Relaxed crystal structures

YScN2 (R-3m), relaxed in HSE06:
{"group": "R-3m", "cell": {"a": 3.317, "c": 16.248}, "sites": [["Y", "3a", 0, 0, 0], ["Sc", "3b", 0, 0, 0.5], ["N", "6c", 0, 0, 0.2453]]}
